Relaxed structures: MgZn2P2

The outermost plane of Zn on both faces of a (11-20) film of MgZn2P2 was replaced by Be, Cu or Cd. The film has 20 atoms in its cell. They relaxed, at the in-plane lattice that an earlier step gave it.

A (11-20) film of MgZn2P2, about 8 Å thick (on the ordered crystal's own axes), relaxed in PBEsol:
20
Lattice="6.431 0 0 0 6.751 0 0 0 18.8531" pbc="T T F"
P 1.627 1.207 6.365
P 4.804 5.544 6.365
Zn 3.995 1.011 6.685
Zn 2.436 5.74 6.685
Mg 0 3.375 6.795
Mg 0 0 8.196
Zn 2.342 2.236 8.404
Zn 4.089 4.515 8.404
P 4.875 2.259 8.476
P 1.556 4.492 8.476
P 1.556 1.117 10.377
Zn 4.089 1.139 10.449
Zn 2.342 5.612 10.449
P 4.875 5.634 10.377
Mg 0 3.375 10.657
Mg 0 0 12.058
Zn 2.436 2.365 12.168
Zn 3.995 4.386 12.168
P 4.804 2.168 12.488
P 1.627 4.583 12.488

A (11-20) film of MgZn2P2, about 8 Å thick (on the ordered crystal's own axes), relaxed in r2SCAN:
20
Lattice="6.431 0 0 0 6.751 0 0 0 18.8531" pbc="T T F"
P 1.625 1.217 6.337
P 4.806 5.534 6.337
Zn 3.99 1.007 6.651
Zn 2.441 5.743 6.651
Mg 0 3.375 6.798
Mg 0 0 8.154
Zn 2.326 2.234 8.39
Zn 4.105 4.517 8.39
P 4.865 2.242 8.457
P 1.566 4.509 8.457
P 1.566 1.134 10.396
P 4.865 5.617 10.396
Zn 4.105 1.142 10.463
Zn 2.326 5.609 10.463
Mg 0 3.375 10.699
Mg 0 0 12.055
Zn 2.441 2.368 12.202
Zn 3.99 4.383 12.202
P 4.806 2.158 12.517
P 1.625 4.593 12.517

A (11-20) film of MgZn2P2, about 8 Å thick (on the ordered crystal's own axes), with Be for the outermost Zn, relaxed in PBEsol:
20
Lattice="6.431 0 0 0 6.751 0 0 0 19.1384" pbc="T T F"
P 1.77 1.073 6.616
P 4.661 5.678 6.616
Mg 0 3.375 7.015
Be 3.864 0.893 7.072
Be 2.567 5.858 7.072
Mg 0 0 8.237
P 4.821 2.166 8.52
P 1.61 4.585 8.52
Zn 2.32 2.277 8.572
Zn 4.111 4.474 8.572
Zn 4.111 1.099 10.566
P 1.61 1.209 10.618
P 4.821 5.542 10.618
Zn 2.32 5.652 10.566
Mg 0 3.375 10.901
Mg 0 0 12.123
Be 2.567 2.482 12.066
Be 3.864 4.269 12.066
P 4.661 2.302 12.522
P 1.77 4.449 12.522

A (11-20) film of MgZn2P2, about 8 Å thick (on the ordered crystal's own axes), with Be for the outermost Zn, relaxed in r2SCAN:
20
Lattice="6.431 0 0 0 6.751 0 0 0 19.1384" pbc="T T F"
P 1.778 1.089 6.577
P 4.653 5.662 6.577
Be 3.867 0.892 7.031
Mg 0 3.375 7.012
Be 2.564 5.859 7.031
Mg 0 0 8.135
P 4.815 2.148 8.497
P 1.616 4.603 8.497
Zn 2.304 2.272 8.561
Zn 4.127 4.479 8.561
Zn 4.127 1.103 10.578
P 1.616 1.228 10.641
P 4.815 5.523 10.641
Zn 2.304 5.648 10.578
Mg 0 3.375 11.003
Mg 0 0 12.126
Be 2.564 2.484 12.108
Be 3.867 4.267 12.108
P 4.653 2.286 12.561
P 1.778 4.464 12.561

A (11-20) film of MgZn2P2, about 8 Å thick (on the ordered crystal's own axes), with Cu for the outermost Zn, relaxed in PBEsol:
20
Lattice="6.431 0 0 0 6.751 0 0 0 19.1384" pbc="T T F"
P 1.661 1.207 6.601
P 4.77 5.544 6.601
Mg 0 3.375 6.864
Cu 3.97 0.902 6.991
Cu 2.461 5.849 6.991
Mg 0 0 8.354
Zn 2.347 2.224 8.592
P 4.859 2.256 8.567
P 1.572 4.495 8.567
Zn 4.084 4.527 8.592
Zn 4.084 1.151 10.546
Zn 2.347 5.6 10.546
P 1.572 1.12 10.572
P 4.859 5.631 10.572
Mg 0 3.375 10.784
Cu 2.461 2.474 12.147
Cu 3.97 4.277 12.147
Mg 0 0 12.275
P 4.77 2.169 12.538
P 1.661 4.582 12.538

A (11-20) film of MgZn2P2, about 8 Å thick (on the ordered crystal's own axes), with Cu for the outermost Zn, relaxed in r2SCAN:
20
Lattice="6.431 0 0 0 6.751 0 0 0 19.1384" pbc="T T F"
P 1.65 1.218 6.572
P 4.781 5.533 6.572
Cu 3.966 0.899 6.94
Mg 0 3.375 6.87
Cu 2.465 5.852 6.94
Mg 0 0 8.32
P 4.844 2.238 8.546
P 1.587 4.513 8.546
Zn 2.327 2.218 8.58
Zn 4.104 4.533 8.58
P 1.587 1.138 10.592
Zn 4.104 1.157 10.559
Zn 2.327 5.594 10.559
P 4.844 5.613 10.592
Mg 0 3.375 10.818
Cu 2.465 2.476 12.198
Cu 3.966 4.275 12.198
Mg 0 0 12.268
P 4.781 2.157 12.567
P 1.65 4.594 12.567

A (11-20) film of MgZn2P2, about 8 Å thick (on the ordered crystal's own axes), with Cd for the outermost Zn, relaxed in PBEsol:
20
Lattice="6.431 0 0 0 6.751 0 0 0 19.1384" pbc="T T F"
P 1.532 1.324 6.424
P 4.899 5.427 6.424
Cd 4.129 1.129 6.492
Cd 2.302 5.622 6.492
Mg 0 3.375 6.963
Mg 0 0 8.399
Zn 2.369 2.217 8.503
Zn 4.062 4.534 8.503
P 4.874 2.283 8.68
P 1.557 4.468 8.68
P 1.557 1.092 10.459
P 4.874 5.659 10.459
Zn 4.062 1.159 10.635
Zn 2.369 5.592 10.635
Mg 0 3.375 10.739
Mg 0 0 12.176
Cd 2.302 2.246 12.646
Cd 4.129 4.505 12.646
P 4.899 2.052 12.715
P 1.532 4.699 12.715

A (11-20) film of MgZn2P2, about 8 Å thick (on the ordered crystal's own axes), with Cd for the outermost Zn, relaxed in r2SCAN:
20
Lattice="6.431 0 0 0 6.751 0 0 0 19.1384" pbc="T T F"
Cd 4.138 1.126 6.432
P 1.527 1.345 6.39
P 4.904 5.406 6.39
Cd 2.293 5.625 6.432
Mg 0 3.375 6.983
Mg 0 0 8.409
Zn 2.358 2.214 8.484
Zn 4.073 4.537 8.484
P 4.86 2.262 8.662
P 1.571 4.489 8.662
P 1.571 1.113 10.476
P 4.86 5.638 10.476
Zn 4.073 1.162 10.654
Mg 0 3.375 10.73
Zn 2.358 5.589 10.654
Mg 0 0 12.156
P 4.904 2.03 12.748
Cd 2.293 2.25 12.706
Cd 4.138 4.501 12.706
P 1.527 4.721 12.748
